Relaxed surfaces of BeCaMn3O8 (R-3m)

Miller indices refer to the conventional cell with roughly a = 5.8 Å, c = 13.5 Å. A slab's termination, or an adsorbate's site, needn't be the most stable one. Unless it was free, the lattice is the bulk crystal's, which may come from another functional.

A (0001) slab (4 Be, 4 Ca, 12 Mn and 32 O atoms, net moment 1.7 μB), relaxed in r2SCAN with the first 26 atoms held:
52
Lattice="5.9684 0 0 -2.9842 5.1688 0 0 0 31.0716" pbc="T T F"
Be 0 3.446 11.805
O -1.257 2.72 12.933
O 1.257 2.72 12.933
O 0 4.897 12.933
O 0 0 12.972
Mn 0 1.723 13.952
Ca 2.984 1.723 13.952
Mn -1.492 4.307 13.952
Mn 1.492 4.307 13.952
O 0 3.446 14.933
O 1.257 0.726 14.972
O 4.711 0.726 14.972
O 2.984 3.717 14.972
Be 0 0 16.1
O 0 1.451 17.227
O -1.727 4.443 17.227
O 1.727 4.443 17.227
O 2.984 1.723 17.267
Mn 1.492 0.861 18.247
Mn 4.476 0.861 18.247
Ca 0 3.446 18.247
Mn 2.984 3.446 18.247
O 0 0 19.228
O 2.984 0.272 19.267
O 1.727 2.449 19.267
O 4.241 2.449 19.267
Be 2.984 1.723 7.989
O 1.712 0.988 8.488
O 4.257 0.988 8.488
O 2.984 3.192 8.488
O 0 3.446 8.555
Ca 0 0 9.624
Mn -1.447 2.61 9.617
Mn 1.447 2.61 9.617
Mn 0 5.117 9.617
O 2.984 1.723 10.518
O 0 1.994 10.633
O -1.257 4.172 10.633
O 1.257 4.172 10.633
Be 2.984 1.723 20.569
O 1.794 1.036 21.536
O 4.174 1.036 21.536
O 2.984 3.097 21.536
O 0 3.446 21.633
Ca 0 0 21.937
Mn -1.472 2.596 22.66
Mn 1.472 2.596 22.66
Mn 0 5.146 22.66
O 0 1.832 23.444
O -1.398 4.253 23.444
O 1.398 4.253 23.444
O 2.984 1.723 23.604

A (11-26) slab (12 Be, 12 Ca, 36 Mn and 96 O atoms), relaxed in r2SCAN with the first 64 atoms held:
156
Lattice="10.3375 0 0 3.4458 14.706 0 0 0 27.4083" pbc="T T F"
O 1.994 1.677 11.917
O 6.892 1.654 11.885
O 3.446 9.007 11.885
O 8.886 9.03 11.917
O 5.169 5.44 12.037
O 10.066 5.417 12.005
Mn 4.307 7.224 11.961
Mn 9.476 7.224 11.961
O 6.62 12.77 12.005
O 12.06 12.793 12.037
Mn 6.03 14.577 11.961
Mn 11.199 14.577 11.961
O 4.172 0.657 12.651
O 7.889 4.397 12.739
O 11.063 8.01 12.651
O 4.443 11.75 12.739
Be 3.446 2.336 12.833
Ca 1.723 6.012 12.833
Mn 6.892 6.012 12.833
Be 10.338 9.689 12.833
Mn 3.446 13.365 12.833
Ca 8.615 13.365 12.833
O 9.34 0.275 12.926
O 5.894 7.628 12.926
O 2.72 4.015 13.014
O 9.612 11.368 13.014
O 8.615 6.585 13.628
O 5.169 13.938 13.628
O 4.897 2.995 13.748
Mn 4.307 4.801 13.704
Mn 9.476 4.801 13.704
O 3.717 6.608 13.66
O 11.789 10.348 13.748
Mn 6.03 12.154 13.704
Mn 11.199 12.154 13.704
O 10.609 13.961 13.66
O 10.338 3.017 13.78
O 6.892 10.37 13.78
O 5.894 5.588 14.394
O 12.786 12.941 14.394
O 2.72 1.974 14.482
O 9.612 9.327 14.482
Mn 1.723 3.59 14.576
Ca 6.892 3.59 14.576
Be 5.169 7.267 14.576
Ca 3.446 10.943 14.576
Mn 8.615 10.943 14.576
Be 12.06 14.62 14.576
O 11.063 5.206 14.669
O 7.617 12.559 14.669
O 7.889 1.593 14.757
O 4.443 8.946 14.757
Mn 4.307 2.379 15.447
Mn 9.476 2.379 15.447
O 3.446 4.163 15.372
O 8.886 4.186 15.403
Mn 6.03 9.732 15.447
Mn 11.199 9.732 15.447
O 5.44 11.539 15.403
O 10.338 11.516 15.372
O 5.169 0.595 15.523
O 10.066 0.572 15.491
O 6.62 7.925 15.491
O 12.06 7.948 15.523
O 7.658 11.45 7.806
O 3.051 12.693 8.01
O 8.815 2.477 8.536
O 5.152 10.137 8.569
Mn 4.348 11.88 8.573
Mn 9.124 11.986 8.571
O 10.222 13.372 8.608
O 3.435 2.954 8.718
O 10.298 10.67 8.763
Mn 10.484 3.073 9.145
O 1.136 1.52 9.247
O 7.899 9.223 9.335
Mn 6.828 10.794 9.293
O 6.143 1.415 9.454
O 2.675 8.803 9.458
O 5.815 12.399 9.485
Be 10.262 14.629 9.545
Ca 11.87 12.186 9.721
Be 3.394 7.491 9.76
O 1.648 3.809 9.885
Ca 4.997 4.216 9.872
Mn 7.788 2.281 9.991
Mn 2.666 2.147 10.071
O 3.539 11.301 10.131
O 8.353 0.289 10.238
O 7.13 3.969 10.167
O 4.886 7.729 10.187
Mn 4.248 9.659 10.209
Mn 9.474 9.697 10.178
O 8.444 11.415 10.181
O 3.51 0.419 10.33
O 10.361 7.925 10.273
O 9.264 3.132 10.84
O 2.738 6.742 10.935
O 5.79 10.429 10.932
O 9.617 14.13 11.019
Mn 5.202 1.122 11.093
Mn 11.97 8.529 11.063
Be 5.351 12.136 11.129
Ca 10.323 1.224 11.23
O 4.216 2.684 11.219
Be 8.287 4.319 11.181
Ca 6.888 8.546 11.196
O 11.098 10.108 11.2
O 7.834 6.502 11.289
O 4.397 13.797 11.277
O 0.772 3.159 16.132
O 7.672 10.455 16.119
Ca 1.737 1.025 16.178
O 4.408 6.848 16.207
Ca 8.618 8.411 16.214
Be 7.218 12.635 16.228
O 11.29 14.272 16.189
Mn 6.858 1.128 16.315
Be 10.156 4.818 16.279
Mn 3.536 8.427 16.345
O 5.889 2.826 16.389
O 9.716 6.527 16.476
O 2.431 10.213 16.474
O 6.242 13.824 16.568
O 8.55 1.831 17.078
O 5.146 9.031 17.135
O 3.708 1.961 17.17
O 7.062 5.541 17.226
Mn 6.032 7.259 17.23
Mn 11.258 7.296 17.198
O 10.62 9.226 17.221
O 8.377 12.986 17.241
Mn 9.395 0.103 17.337
O 1.63 5.654 17.277
Mn 7.718 14.674 17.417
Ca 10.509 12.74 17.536
O 3.521 13.147 17.523
Be 12.113 9.464 17.649
Ca 3.636 4.768 17.688
Be 5.244 2.326 17.864
O 9.691 4.557 17.922
O 2.494 8.152 17.95
O 5.917 0.834 17.954
Mn 8.679 6.162 18.114
O 7.607 7.732 18.074
O 0.587 0.73 18.161
Mn 5.022 13.883 18.264
O 5.207 6.285 18.644
O 12.072 14.002 18.69
O 5.284 3.583 18.801
Mn 6.382 4.97 18.837
Mn 11.157 5.075 18.835
O 10.354 6.818 18.839
O 6.691 14.479 18.872
O 2.116 4.262 19.398
O 7.848 5.505 19.602

A (10-14) slab (8 Be, 8 Ca, 24 Mn and 64 O atoms), relaxed in r2SCAN with the first 52 atoms held:
104
Lattice="5.9684 0 0 0 16.2408 0 0 0 27.2686" pbc="T T F"
O 2.984 2.558 11.447
O 2.984 10.679 11.447
Mn 0 0.326 11.637
Ca 2.984 0.326 11.637
O 0 2.307 11.557
Be 2.984 4.387 11.637
Mn 0 8.447 11.637
Ca 2.984 8.447 11.637
O 0 10.428 11.557
Be 2.984 12.507 11.637
O 0 6.466 11.716
O 0 14.586 11.716
O 2.984 6.215 11.826
O 2.984 14.335 11.826
O 1.257 0.019 13.029
O 4.711 0.019 13.029
O 1.727 4.367 12.977
O 4.241 4.367 12.977
Mn 1.492 6.254 13.003
Mn 4.476 6.254 13.003
O 1.257 8.14 13.029
O 4.711 8.14 13.029
O 1.727 12.488 12.977
O 4.241 12.488 12.977
Mn 1.492 14.374 13.003
Mn 4.476 14.374 13.003
O 0 6.292 14.181
O 0 14.413 14.181
O 2.984 6.041 14.291
O 2.984 14.161 14.291
Be 0 0 14.37
O 2.984 2.079 14.449
Ca 0 4.06 14.37
Mn 2.984 4.06 14.37
Be 0 8.12 14.37
O 2.984 10.2 14.449
Ca 0 12.181 14.37
Mn 2.984 12.181 14.37
O 0 1.828 14.56
O 0 9.949 14.56
Mn 1.492 1.867 15.737
Mn 4.476 1.867 15.737
O 1.257 8.101 15.711
O 4.711 8.101 15.711
Mn 1.492 9.987 15.737
Mn 4.476 9.987 15.737
O 1.257 16.221 15.711
O 4.711 16.221 15.711
O 1.727 3.753 15.763
O 4.241 3.753 15.763
O 1.727 11.874 15.763
O 4.241 11.874 15.763
O 1.66 5.222 7.939
O 4.308 5.222 7.939
O 1.66 13.343 7.939
O 4.308 13.343 7.939
Mn 2.984 4.616 8.71
Mn 2.984 12.736 8.71
O 2.984 2.714 9.003
O 2.984 10.835 9.003
O 0 2.538 9.056
O 0 10.659 9.056
Be 0 1.018 9.322
Be 0 9.139 9.322
Ca 0 5.532 9.396
Ca 0 13.652 9.396
O 1.244 0.562 10.142
O 4.724 0.562 10.142
O 1.244 8.683 10.142
O 4.724 8.683 10.142
Mn 1.51 2.62 10.273
Mn 4.458 2.62 10.273
Mn 1.511 10.741 10.273
Mn 4.458 10.741 10.273
O 1.703 4.386 10.398
O 4.265 4.386 10.398
O 1.703 12.506 10.398
O 4.265 12.506 10.398
Ca 2.984 7.042 16.511
Ca 2.984 15.162 16.511
O 2.984 1.998 16.945
Be 2.984 3.724 16.875
O 2.984 10.118 16.945
Be 2.984 11.844 16.875
O 0 1.737 16.981
O 0 9.858 16.981
Mn 0 7.8 17.201
Mn 0 15.92 17.201
O 0 5.899 17.416
O 0 14.019 17.416
O 2.984 5.078 17.707
O 2.984 13.199 17.708
O 1.467 7.598 18.313
O 4.501 7.598 18.313
O 1.467 15.718 18.313
O 4.501 15.718 18.313
Mn 1.49 5.894 18.864
Mn 4.478 5.894 18.864
Mn 1.49 14.014 18.864
Mn 4.478 14.014 18.864
O 0 5.791 19.886
O 2.984 5.961 19.922
O 0 13.911 19.886
O 2.984 14.082 19.922
